Computed properties of LaFeIrSi2 (C2)

LaFeIrSi2 was derived from LaFeIrSi2 (I-4m2; itself a constructed crystal) by rearranging the Fe and Ir atoms into a pattern of space group C2.

How was it computed?
VASP relaxed the cell in r2SCAN, with PBE PAW potentials (Si, Fe, La, Ir), a 450 eV cutoff, Gaussian smearing of 0.1 eV. A copy was also relaxed with PBEsol (Quantum ESPRESSO) and the machine-learned potential PET-OMat-S.

Computing times, on virtual CPUs of a shared Intel Xeon server
Method | k-points | One run
r2SCAN (VASP) | 6×6×6 | not given
r2SCAN (GPAW) | 6×6×6 | 1.7 h on 8 CPUs
PBEsol (Quantum ESPRESSO) | 6×6×6 | not given
OFR2 (VASP) | 6×6×6 | not given
PET-OMat-S | n/a | under 1 s on 1 CPU
One run is the wall time to compute the 15-atom cell from scratch, at fixed geometry with those k-points, plus any analysis of its bands, orbitals and charges, which differs between methods.

The properties listed below are for a state with no moment on Fe. The density of states is a broadened average over interpolated bands, and can be 20% or more from the value at the Fermi level itself. The k-mesh alone can make changes of about 3% in the density of states, so its trend here is hardly resolved.

Where are the atoms?
Monoclinic, C2 (No. 5), with a = 5.792 Å, b = 17.396 Å, c = 5.831 Å, β = 119.8°
Si 4c (0.138, 0.4936, 0.277), 4c (0.133, 0.8366, 0.286), 4c (0.143, 0.1698, 0.268)
Fe 2b (0, 0.4155, 1/2), 2b (0, 0.7510, 1/2), 2b (0, 0.9172, 1/2)
Ir 2b (0, 0.0828, 1/2), 2b (0, 0.2515, 1/2), 2b (0, 0.5821, 1/2)
La 2a (0, 0.9967, 0), 2a (0, 0.3347, 0), 2a (0, 0.6685, 0)

What does the calculation predict?
Property | Method and value
Formation energy (eV/atom) | r2SCAN gives −0.806, PBEsol gives −0.876, PET-OMat-S gives −0.846
Volume per atom (Å³) | r2SCAN gives 17.00, PBEsol gives 16.54, PET-OMat-S gives 17.09
Bulk modulus (GPa) | PET-OMat-S gives 126
Density of states within 0.4 eV of E_F (states/eV per atom) | r2SCAN gives 0.48, PBEsol gives 0.55

It has no band gap in r2SCAN.

What is known of its stability?
At 0 K, PET-OMat-S finds no imaginary vibration in a supercell of 60 atoms. In r2SCAN another ordering, of space group F222, lies 5 meV/atom lower.